Relaxed point defects in K3HgInS3Te (P21/c)

Each is one defect in a periodic cell, named by the atoms that it adds and removes. Nearby atoms may have rearranged, and its site needn't be the most stable one. Unless it was free, the lattice is the bulk crystal's, which may come from another functional.

One S vacancy (Hg8In8K24S23Te8, charge +2), relaxed in r2SCAN:
71
Lattice="-0.0803 11.7599 -7.5351 0.0803 11.7599 7.5351 12.6443 0 -7.284" pbc="T T T"
K 11.604 13.42 -11.443
S 9.647 15.584 -10.34
S 11.884 7.206 -9.932
S 9.823 11.325 -9.677
Te 5.435 13.232 -8.872
Hg 7.912 12.126 -7.986
K 11.673 4.365 -7.85
K 9.688 8.622 -7.933
K 7.729 16.12 -7.854
In 11.098 12.216 -7.782
K 11.619 16 -7.836
K 4.944 7.207 -6.875
K 2.945 15.045 -6.913
In 1.342 11.605 -6.751
S 9.614 13.77 -6.656
S 9.872 2.002 -6.599
Hg 4.862 11.86 -6.576
S 11.906 10.423 -6.174
S 12.06 22.081 -6.223
Te 6.97 10.213 -6.027
S 9.856 6.249 -5.875
S 9.87 18.023 -5.875
Te 5.589 4.24 -5.027
S 2.834 12.142 -5.017
Te 5.567 16.107 -5.018
S 0.706 16.317 -4.879
S 2.874 7.968 -4.601
K 9.639 8.945 -4.182
K 11.682 13.39 -4.213
K 9.662 20.701 -4.155
K 7.876 1.514 -4.131
Hg 7.951 5.42 -4.104
K 7.847 13.29 -4.07
Hg 7.964 17.194 -4.06
In 11.147 5.403 -3.98
In 11.145 17.153 -3.983
In 1.494 6.38 -3.378
In 1.471 18.138 -3.268
K 4.904 22.001 -3.339
K 2.917 2.815 -3.204
Hg 4.676 6.248 -3.213
Hg 4.683 18.105 -3.17
K 0.883 10.074 -3.115
K 4.895 10.115 -3.112
K 2.968 14.655 -3.046
S 9.759 15.553 -2.808
S 11.928 7.216 -2.368
Te 7.036 7.386 -2.256
S 9.993 11.326 -2.181
Te 7.071 19.181 -2.214
S 2.758 5.522 -1.472
Te 5.648 13.27 -1.323
S 2.775 17.364 -1.345
S 0.914 1.156 -1.175
S 0.71 13.076 -1.172
S 2.944 9.678 -0.691
K 9.676 8.602 -0.427
Hg 8.045 12.217 -0.362
In 11.246 12.169 -0.31
K 7.887 16.068 -0.301
In 1.534 11.285 0.447
K 4.882 7.435 0.606
K 0.982 7.471 0.559
Hg 4.735 11.338 0.561
K 2.993 14.858 0.613
K 0.744 19.028 0.622
Te 7.16 10.252 1.487
S 2.81 12.144 2.344
S 0.753 16.299 2.594
S 2.951 8.026 3.165
K 0.723 10.164 4.087

One S vacancy (Hg8In8K24S23Te8), relaxed in r2SCAN:
71
Lattice="-0.0803 11.7599 -7.5351 0.0803 11.7599 7.5351 12.6443 0 -7.284" pbc="T T T"
K 11.841 13.425 -11.534
S 9.691 15.595 -10.346
S 11.859 7.179 -9.872
S 9.888 11.336 -9.63
Te 5.518 13.196 -8.926
K 9.657 8.663 -7.898
Hg 7.866 12.155 -7.884
K 7.685 16.062 -7.903
K 11.765 4.228 -7.836
K 11.605 16.02 -7.803
In 11.095 12.25 -7.721
Hg 4.419 10.871 -7.352
K 4.882 7.26 -6.898
In 1.764 11.236 -6.934
K 2.926 14.761 -6.874
S 9.927 1.919 -6.576
S 9.624 13.801 -6.579
S 12.187 21.906 -6.401
Te 6.895 10.181 -6.081
S 11.922 10.444 -6.111
S 9.862 6.263 -5.877
S 9.868 18.026 -5.852
Te 5.531 16.196 -5.073
Te 5.6 4.314 -5.029
S 0.736 16.428 -4.929
S 2.166 12.387 -4.838
S 2.844 7.938 -4.539
K 9.589 8.997 -4.186
K 9.743 20.768 -4.2
K 7.957 1.492 -4.08
K 7.767 13.283 -4.108
K 11.7 13.388 -4.09
Hg 7.938 17.209 -4.068
In 11.17 5.423 -3.996
Hg 7.965 5.451 -4.038
In 11.129 17.151 -3.954
K 4.575 10.434 -3.363
K 4.892 22.058 -3.358
In 1.479 6.359 -3.295
In 1.474 18.186 -3.274
Hg 4.667 6.312 -3.201
K 0.746 10.125 -3.173
Hg 4.685 18.183 -3.205
K 2.965 2.778 -3.137
K 3.005 14.651 -3.039
S 9.718 15.56 -2.794
S 11.923 7.226 -2.361
Te 7.027 7.448 -2.243
Te 7.083 19.203 -2.212
S 10.025 11.341 -2.128
S 2.769 5.491 -1.411
S 2.786 17.378 -1.367
Te 5.715 13.323 -1.274
S 0.929 1.152 -1.212
S 0.7 13.193 -1.001
S 2.916 9.737 -0.729
K 9.735 8.621 -0.412
Hg 8.138 12.212 -0.366
In 11.416 12.092 -0.235
K 7.963 16.072 -0.222
In 1.537 11.319 0.488
Hg 4.762 11.337 0.519
K 0.963 7.5 0.568
K 4.834 7.474 0.558
K 3.011 14.887 0.647
K 0.819 19.034 0.617
Te 7.163 10.233 1.473
S 2.877 12.153 2.349
S 0.746 16.294 2.648
S 2.945 8.091 3.164
K 0.771 10.221 4.258

One S vacancy (Hg8In8K24S23Te8, charge -2), loosely relaxed in r2SCAN:
71
Lattice="-0.0803 11.7599 -7.5351 0.0803 11.7599 7.5351 12.6443 0 -7.284" pbc="T T T"
K 11.514 13.151 -11.602
S 9.703 15.492 -10.377
S 11.883 7.191 -9.923
S 9.593 11.328 -9.559
Te 5.594 13.472 -8.984
K 11.722 4.188 -7.87
K 9.656 8.6 -7.896
Hg 7.272 11.642 -7.942
K 11.815 16.045 -7.872
K 7.89 15.952 -7.811
In 10.875 12.286 -7.722
K 4.704 7.667 -7.06
K 2.86 14.843 -7.072
In 1.864 11.41 -6.736
S 9.747 1.998 -6.615
S 9.976 14.02 -6.377
S 11.85 10.397 -6.222
S 11.84 22.127 -6.028
S 9.93 6.191 -5.881
Te 7.235 9.955 -5.853
S 9.861 18.047 -5.871
Hg 4.785 12.454 -5.612
Te 5.553 4.46 -5.171
Te 5.557 16.15 -5.122
S 0.76 16.277 -4.967
S 2.92 8.044 -4.457
K 7.789 1.522 -4.129
Hg 7.993 5.351 -4.11
K 9.873 8.903 -4.095
K 7.961 13.165 -4.123
Hg 7.949 17.18 -4.101
K 9.622 20.765 -4.145
In 11.212 5.29 -4.015
K 11.844 13.365 -3.955
In 11.169 17.141 -4.029
In 1.514 6.41 -3.341
Hg 4.732 6.392 -3.254
K 0.761 10.114 -3.28
K 2.984 14.421 -3.275
In 1.515 18.129 -3.341
Hg 4.685 18.106 -3.264
K 2.942 2.776 -3.204
K 5.061 10.116 -3.075
K 4.699 22.066 -3.086
S 9.745 15.607 -2.804
S 11.959 7.098 -2.372
Te 7.161 7.294 -2.183
Te 7.052 19.178 -2.246
S 10.004 11.31 -2.046
S 2.813 5.523 -1.473
S 2.792 17.169 -1.503
S 0.574 12.995 -1.357
S 0.713 1.429 -1.287
Te 5.67 13.281 -1.311
S 2.881 9.723 -0.784
S 2.706 21.425 -0.786
K 9.759 8.686 -0.321
Hg 8.09 12.154 -0.33
K 7.897 16.108 -0.305
In 11.388 12.146 -0.145
In 1.4 11.301 0.333
K 4.849 7.406 0.513
K 0.917 7.474 0.499
K 3.008 14.859 0.538
K 0.866 19.372 0.524
Hg 4.648 11.366 0.557
Te 7.009 10.225 1.524
S 2.683 12.209 2.223
S 0.814 16.384 2.565
S 2.945 7.977 2.988
K 0.926 10.252 4.392

One S vacancy (Hg8In8K24S23Te8, charge -1, atomic moments summing to 0.6 μB), relaxed in r2SCAN:
71
Lattice="-0.0803 11.7599 -7.5351 0.0803 11.7599 7.5351 12.6443 0 -7.284" pbc="T T T"
K 11.785 13.314 -11.616
S 9.72 15.578 -10.344
S 11.85 7.164 -9.862
S 9.88 11.33 -9.615
Te 5.673 13.406 -9.003
K 11.801 4.19 -7.86
K 9.636 8.679 -7.862
K 7.748 16.081 -7.876
K 11.634 16.029 -7.792
Hg 7.759 12.137 -7.746
In 11.057 12.259 -7.71
Hg 4.521 10.749 -7.542
In 1.698 11.017 -7.008
K 4.879 7.371 -6.904
K 2.987 14.643 -6.946
S 9.845 2.014 -6.611
S 9.674 13.859 -6.541
S 11.867 22.016 -6.165
S 11.936 10.457 -6.096
S 9.903 6.243 -5.871
Te 7.113 10.177 -5.893
S 9.844 18.019 -5.848
Te 5.607 4.383 -5.083
Te 5.517 16.187 -5.085
S 2.278 12.27 -4.975
S 0.765 16.41 -4.932
S 2.829 7.94 -4.531
K 7.996 1.472 -4.082
K 9.729 8.96 -4.121
K 7.833 13.221 -4.083
Hg 7.923 17.163 -4.062
K 9.649 20.745 -4.148
Hg 7.988 5.439 -4.033
In 11.202 5.397 -3.991
K 11.702 13.375 -4.041
In 11.121 17.15 -3.961
K 4.575 10.449 -3.439
In 1.471 6.353 -3.291
In 1.496 18.179 -3.274
K 4.902 22.125 -3.344
Hg 4.67 6.332 -3.215
K 0.714 10.151 -3.196
Hg 4.689 18.152 -3.206
K 2.986 2.768 -3.126
K 2.938 14.594 -3.095
S 9.71 15.565 -2.79
S 11.949 7.204 -2.335
Te 7.035 7.427 -2.229
Te 7.071 19.182 -2.204
S 9.975 11.356 -2.096
S 2.775 5.491 -1.411
S 2.794 17.371 -1.364
Te 5.686 13.35 -1.308
S 0.835 1.196 -1.228
S 0.686 13.186 -1.035
S 2.906 9.742 -0.753
K 9.689 8.646 -0.389
Hg 8.106 12.246 -0.367
In 11.364 12.113 -0.182
K 7.954 16.103 -0.235
K 4.808 7.46 0.544
In 1.527 11.335 0.472
Hg 4.752 11.333 0.464
K 0.947 7.509 0.563
K 3.022 14.901 0.64
K 0.771 19.161 0.609
Te 7.125 10.248 1.467
S 2.885 12.167 2.328
S 0.74 16.302 2.64
S 2.962 8.09 3.158
K 0.877 10.251 4.325

One S vacancy (Hg8In8K24S23Te8, charge +1, atomic moments summing to 0.5 μB), relaxed in r2SCAN:
71
Lattice="-0.0803 11.7599 -7.5351 0.0803 11.7599 7.5351 12.6443 0 -7.284" pbc="T T T"
K 11.713 13.349 -11.586
S 9.683 15.557 -10.353
S 11.877 7.211 -9.93
S 9.842 11.343 -9.66
Te 5.465 13.251 -8.828
Hg 7.916 12.134 -7.964
K 11.687 4.308 -7.859
K 9.687 8.641 -7.924
K 7.747 16.1 -7.858
In 11.112 12.235 -7.766
K 11.636 16.009 -7.83
In 1.614 11.127 -7.142
K 4.9 7.256 -6.898
K 2.819 14.917 -6.928
S 9.836 2.016 -6.595
S 9.645 13.784 -6.618
Hg 4.762 11.839 -6.522
S 11.912 10.431 -6.154
S 12.027 22.105 -6.167
Te 6.956 10.23 -6.029
S 9.858 6.264 -5.868
S 9.85 18.019 -5.879
S 2.672 12.179 -5.132
Te 5.528 16.131 -5.058
Te 5.591 4.268 -5.019
S 0.713 16.362 -4.896
S 2.884 7.949 -4.571
K 9.63 8.977 -4.161
K 9.693 20.728 -4.171
K 7.889 1.514 -4.111
Hg 7.963 5.421 -4.072
K 7.849 13.279 -4.063
K 11.702 13.394 -4.109
Hg 7.933 17.189 -4.082
In 11.153 5.406 -3.982
In 11.134 17.163 -3.988
In 1.488 6.374 -3.358
In 1.465 18.16 -3.263
K 4.87 22.025 -3.274
K 2.914 2.789 -3.175
Hg 4.681 6.26 -3.182
K 0.896 10.127 -3.22
K 4.834 10.175 -3.157
Hg 4.674 18.108 -3.18
K 2.975 14.605 -3.091
S 9.734 15.577 -2.809
S 11.916 7.213 -2.352
Te 7.046 7.397 -2.229
Te 7.073 19.179 -2.218
S 10 11.344 -2.112
S 2.751 5.51 -1.455
S 2.766 17.345 -1.357
Te 5.661 13.278 -1.302
S 0.857 1.201 -1.213
S 0.722 13.089 -1.158
S 2.931 9.677 -0.708
K 9.707 8.649 -0.385
Hg 8.077 12.217 -0.346
K 7.896 16.074 -0.28
In 11.317 12.169 -0.22
In 1.533 11.282 0.447
K 4.866 7.444 0.608
K 0.971 7.476 0.565
Hg 4.737 11.331 0.558
K 2.996 14.859 0.615
K 0.759 19.105 0.618
Te 7.138 10.253 1.516
S 2.817 12.148 2.334
S 0.745 16.311 2.592
S 2.941 8.051 3.17
K 0.747 10.205 4.159

One S vacancy (Hg8In8K24S23Te8, charge +2), relaxed in HSE06:
71
Lattice="-0.0803 11.7599 -7.5351 0.0803 11.7599 7.5351 12.6443 0 -7.284" pbc="T T T"
K 11.567 13.425 -11.443
S 9.641 15.609 -10.354
S 11.901 7.204 -9.928
S 9.807 11.323 -9.652
Te 5.459 13.226 -8.882
Hg 7.916 12.115 -7.979
K 9.674 8.605 -7.935
K 7.716 16.128 -7.854
K 11.638 4.367 -7.842
In 11.105 12.192 -7.77
K 11.582 16.004 -7.823
K 4.958 7.208 -6.875
K 2.956 15.073 -6.915
In 1.324 11.632 -6.747
S 9.61 13.747 -6.672
S 9.864 1.98 -6.613
Hg 4.865 11.858 -6.584
S 11.926 10.42 -6.171
S 12.072 22.076 -6.22
Te 6.969 10.209 -6.043
S 9.838 6.255 -5.854
S 9.854 18.029 -5.851
Te 5.597 4.259 -5.023
S 2.85 12.141 -5.047
Te 5.568 16.122 -5.006
S 0.689 16.328 -4.875
S 2.881 7.94 -4.59
K 9.615 8.956 -4.179
K 11.644 13.394 -4.211
K 9.637 20.711 -4.15
K 7.851 1.513 -4.137
Hg 7.953 5.431 -4.1
K 7.839 13.285 -4.074
Hg 7.964 17.203 -4.058
In 11.15 5.428 -3.976
In 11.151 17.175 -3.978
In 1.487 6.362 -3.385
In 1.47 18.125 -3.267
K 4.92 22.001 -3.332
K 2.938 2.805 -3.212
Hg 4.676 6.236 -3.208
Hg 4.678 18.1 -3.17
K 0.922 10.062 -3.108
K 4.915 10.103 -3.11
K 2.985 14.641 -3.046
S 9.749 15.58 -2.822
S 11.946 7.213 -2.361
Te 7.025 7.382 -2.269
S 9.982 11.318 -2.153
Te 7.059 19.173 -2.222
S 2.771 5.52 -1.497
S 2.79 17.354 -1.367
Te 5.665 13.262 -1.31
S 0.899 1.148 -1.186
S 0.692 13.075 -1.173
S 2.956 9.701 -0.675
K 9.638 8.575 -0.433
In 11.253 12.15 -0.301
Hg 8.048 12.209 -0.35
K 7.866 16.072 -0.306
In 1.529 11.301 0.441
K 1.016 7.476 0.548
K 4.902 7.437 0.607
Hg 4.734 11.344 0.555
K 3.013 14.877 0.618
K 0.788 19.021 0.613
Te 7.142 10.262 1.483
S 2.827 12.149 2.317
S 0.736 16.3 2.591
S 2.961 8.008 3.179
K 0.759 10.155 4.073

One S vacancy (Hg8In8K24S23Te8, charge +1, atomic moments summing to 0.5 μB), relaxed in HSE06:
71
Lattice="-0.0803 11.7599 -7.5351 0.0803 11.7599 7.5351 12.6443 0 -7.284" pbc="T T T"
K 11.67 13.358 -11.578
S 9.672 15.58 -10.364
S 11.894 7.209 -9.929
S 9.822 11.337 -9.638
Te 5.484 13.228 -8.82
Hg 7.922 12.123 -7.959
K 11.649 4.31 -7.852
K 9.667 8.621 -7.931
K 7.729 16.109 -7.86
In 11.116 12.212 -7.76
K 11.602 16.011 -7.822
In 1.6 11.144 -7.153
K 4.92 7.254 -6.895
K 2.833 14.941 -6.931
S 9.827 1.99 -6.61
S 9.639 13.759 -6.631
Hg 4.775 11.848 -6.524
S 11.928 10.431 -6.153
S 12.042 22.108 -6.164
Te 6.942 10.234 -6.047
S 9.833 18.026 -5.854
S 9.838 6.274 -5.842
S 2.691 12.178 -5.164
Te 5.599 4.29 -5.015
Te 5.535 16.142 -5.047
S 0.697 16.366 -4.895
S 2.893 7.924 -4.565
K 9.606 8.996 -4.151
K 9.67 20.741 -4.169
K 7.867 1.512 -4.116
Hg 7.964 5.428 -4.068
K 7.838 13.273 -4.062
K 11.67 13.388 -4.098
Hg 7.935 17.198 -4.078
In 11.156 5.425 -3.977
In 11.137 17.184 -3.981
In 1.483 6.357 -3.364
In 1.468 18.141 -3.264
K 4.892 22.03 -3.266
K 2.935 2.772 -3.177
Hg 4.678 6.252 -3.183
K 0.932 10.117 -3.221
Hg 4.671 18.1 -3.181
K 4.859 10.165 -3.149
K 2.997 14.59 -3.091
S 9.723 15.6 -2.823
S 11.94 7.212 -2.354
Te 7.035 7.393 -2.247
Te 7.049 19.172 -2.223
S 9.978 11.337 -2.087
S 2.768 5.504 -1.479
S 2.788 17.339 -1.377
Te 5.673 13.265 -1.298
S 0.843 1.191 -1.218
S 0.706 13.086 -1.161
S 2.942 9.704 -0.695
K 9.684 8.632 -0.386
Hg 8.076 12.205 -0.34
K 7.874 16.078 -0.283
In 11.318 12.149 -0.221
In 1.529 11.3 0.443
K 4.885 7.445 0.608
K 1.006 7.482 0.552
Hg 4.736 11.34 0.553
K 3.019 14.879 0.619
K 0.799 19.106 0.606
Te 7.123 10.268 1.516
S 2.838 12.153 2.311
S 0.726 16.315 2.592
S 2.954 8.033 3.188
K 0.78 10.208 4.151

One S vacancy (Hg8In8K24S23Te8), relaxed in HSE06:
71
Lattice="-0.0803 11.7599 -7.5351 0.0803 11.7599 7.5351 12.6443 0 -7.284" pbc="T T T"
K 11.819 13.406 -11.529
S 9.692 15.611 -10.365
S 11.88 7.18 -9.87
S 9.873 11.337 -9.608
Te 5.526 13.17 -8.922
K 9.633 8.65 -7.901
Hg 7.862 12.151 -7.875
K 7.668 16.067 -7.906
K 11.735 4.223 -7.833
K 11.565 16.018 -7.79
In 11.102 12.226 -7.71
Hg 4.416 10.893 -7.347
K 4.904 7.245 -6.895
In 1.752 11.27 -6.944
K 2.947 14.763 -6.874
S 9.924 1.89 -6.584
S 9.618 13.774 -6.592
S 12.212 21.902 -6.401
Te 6.871 10.185 -6.11
S 11.941 10.44 -6.107
S 9.845 6.269 -5.854
S 9.854 18.034 -5.827
Te 5.539 16.207 -5.058
Te 5.606 4.334 -5.026
S 0.713 16.432 -4.928
S 2.173 12.393 -4.839
S 2.852 7.914 -4.527
K 9.565 9.016 -4.186
K 9.723 20.783 -4.195
K 7.922 1.49 -4.083
K 7.751 13.272 -4.112
K 11.669 13.381 -4.077
Hg 7.94 17.213 -4.066
Hg 7.968 5.458 -4.035
In 11.173 5.455 -3.987
In 11.134 17.173 -3.946
K 4.586 10.441 -3.365
K 4.916 22.062 -3.379
In 1.475 6.337 -3.301
In 1.474 18.168 -3.274
Hg 4.664 6.308 -3.203
K 0.777 10.127 -3.181
Hg 4.682 18.176 -3.204
K 2.988 2.762 -3.139
K 3.022 14.64 -3.046
S 9.709 15.583 -2.81
S 11.949 7.231 -2.351
Te 7.018 7.439 -2.251
Te 7.074 19.193 -2.221
S 10.006 11.335 -2.103
S 2.786 5.486 -1.435
S 2.801 17.37 -1.386
Te 5.734 13.311 -1.265
S 0.913 1.155 -1.221
S 0.681 13.195 -1.005
S 2.922 9.762 -0.713
K 9.714 8.608 -0.413
Hg 8.142 12.199 -0.359
In 11.425 12.068 -0.237
K 7.941 16.076 -0.231
In 1.531 11.343 0.486
Hg 4.761 11.344 0.514
K 0.995 7.501 0.558
K 4.855 7.47 0.56
K 0.861 19.039 0.608
K 3.03 14.899 0.651
Te 7.149 10.246 1.466
S 2.895 12.158 2.325
S 0.727 16.297 2.644
S 2.953 8.071 3.179
K 0.806 10.231 4.256

One S vacancy (Hg8In8K24S23Te8, charge -1, atomic moments summing to 0.6 μB), relaxed in HSE06:
71
Lattice="-0.0803 11.7599 -7.5351 0.0803 11.7599 7.5351 12.6443 0 -7.284" pbc="T T T"
K 11.794 13.291 -11.612
S 9.724 15.592 -10.363
S 11.876 7.168 -9.86
S 9.875 11.323 -9.598
Te 5.664 13.382 -9.009
K 11.771 4.189 -7.853
K 9.623 8.673 -7.858
K 7.732 16.076 -7.879
K 11.605 16.021 -7.782
Hg 7.757 12.135 -7.746
In 11.06 12.237 -7.703
Hg 4.532 10.77 -7.539
In 1.682 11.042 -7.018
K 4.903 7.354 -6.9
K 2.993 14.631 -6.939
S 9.845 1.984 -6.615
S 9.667 13.823 -6.545
S 11.89 22.015 -6.161
S 11.954 10.459 -6.094
Te 7.103 10.174 -5.91
S 9.893 6.259 -5.843
S 9.836 18.031 -5.823
Te 5.604 4.383 -5.061
Te 5.518 16.193 -5.066
S 2.255 12.277 -4.972
S 0.752 16.419 -4.93
S 2.834 7.922 -4.523
K 9.644 20.772 -4.153
K 7.969 1.481 -4.079
K 9.713 8.979 -4.121
K 7.812 13.214 -4.08
Hg 7.927 17.173 -4.057
Hg 7.991 5.435 -4.033
In 11.209 5.419 -3.985
K 11.685 13.363 -4.023
In 11.129 17.174 -3.953
K 4.577 10.463 -3.44
K 4.928 22.124 -3.382
In 1.469 6.335 -3.301
In 1.493 18.167 -3.276
Hg 4.663 6.328 -3.218
K 0.737 10.155 -3.213
Hg 4.682 18.153 -3.197
K 2.991 2.747 -3.136
K 2.95 14.575 -3.103
S 9.706 15.589 -2.806
S 11.965 7.213 -2.337
Te 7.034 7.422 -2.253
Te 7.072 19.182 -2.211
S 9.963 11.343 -2.075
S 2.785 5.478 -1.439
S 2.798 17.358 -1.385
Te 5.69 13.333 -1.292
S 0.812 1.187 -1.229
S 0.666 13.18 -1.036
S 2.906 9.77 -0.74
K 9.687 8.647 -0.364
Hg 8.109 12.237 -0.364
In 11.359 12.09 -0.183
K 7.94 16.111 -0.237
K 4.836 7.463 0.546
Hg 4.744 11.339 0.466
In 1.521 11.355 0.472
K 0.979 7.51 0.556
K 3.035 14.908 0.633
K 0.809 19.181 0.597
Te 7.118 10.259 1.451
S 2.892 12.178 2.304
S 0.723 16.308 2.633
S 2.963 8.072 3.17
K 0.904 10.269 4.317

One S vacancy (Hg8In8K24S23Te8, charge -2), relaxed in HSE06:
71
Lattice="-0.0803 11.7599 -7.5351 0.0803 11.7599 7.5351 12.6443 0 -7.284" pbc="T T T"
K 11.819 13.197 -11.688
S 9.764 15.561 -10.355
S 11.888 7.156 -9.858
S 9.883 11.293 -9.572
Te 5.828 13.592 -9.109
K 11.79 4.185 -7.866
K 9.669 8.67 -7.821
K 11.677 16.012 -7.773
K 7.842 16.105 -7.816
Hg 7.572 12.072 -7.701
In 10.99 12.262 -7.667
Hg 4.588 10.779 -7.547
In 1.581 10.807 -7.136
K 3.005 14.497 -7.017
K 4.946 7.443 -6.855
S 9.786 2.063 -6.649
S 9.759 13.912 -6.451
S 11.952 10.46 -6.082
S 11.604 22.12 -6.011
S 9.921 6.244 -5.824
Te 7.32 10.177 -5.756
S 9.828 18.05 -5.817
Te 5.613 4.414 -5.077
S 2.233 12.186 -5.1
Te 5.515 16.217 -5.082
S 0.793 16.442 -4.953
S 2.835 7.923 -4.535
K 8.096 1.412 -4.08
K 9.563 20.758 -4.102
Hg 8.013 5.365 -3.992
In 11.245 5.387 -3.983
K 9.863 8.935 -4.044
K 7.892 13.204 -4.042
K 11.712 13.368 -3.964
Hg 7.911 17.164 -4.037
In 11.129 17.176 -3.966
K 4.538 10.501 -3.531
In 1.481 6.336 -3.312
K 0.684 10.151 -3.277
In 1.515 18.188 -3.279
K 4.906 22.19 -3.342
Hg 4.679 6.33 -3.207
K 2.894 14.499 -3.18
Hg 4.687 18.117 -3.155
K 2.97 2.73 -3.144
S 9.692 15.627 -2.79
S 11.98 7.171 -2.302
Te 7.058 7.398 -2.256
Te 7.06 19.185 -2.183
S 9.929 11.349 -2.047
S 2.803 5.476 -1.453
S 2.806 17.334 -1.395
Te 5.666 13.338 -1.324
S 0.632 13.166 -1.071
S 2.89 9.776 -0.774
K 9.655 8.7 -0.317
Hg 8.087 12.279 -0.339
In 11.335 12.129 -0.161
K 7.935 16.148 -0.226
Hg 4.716 11.339 0.432
In 1.49 11.358 0.44
K 4.846 7.481 0.541
K 0.999 7.516 0.558
K 3.036 14.897 0.604
K 0.705 19.231 0.603
Te 7.07 10.292 1.465
S 2.868 12.188 2.275
S 0.723 16.316 2.619
S 2.979 8.097 3.173
K 0.925 10.309 4.347
S 0.781 13.074 6.219
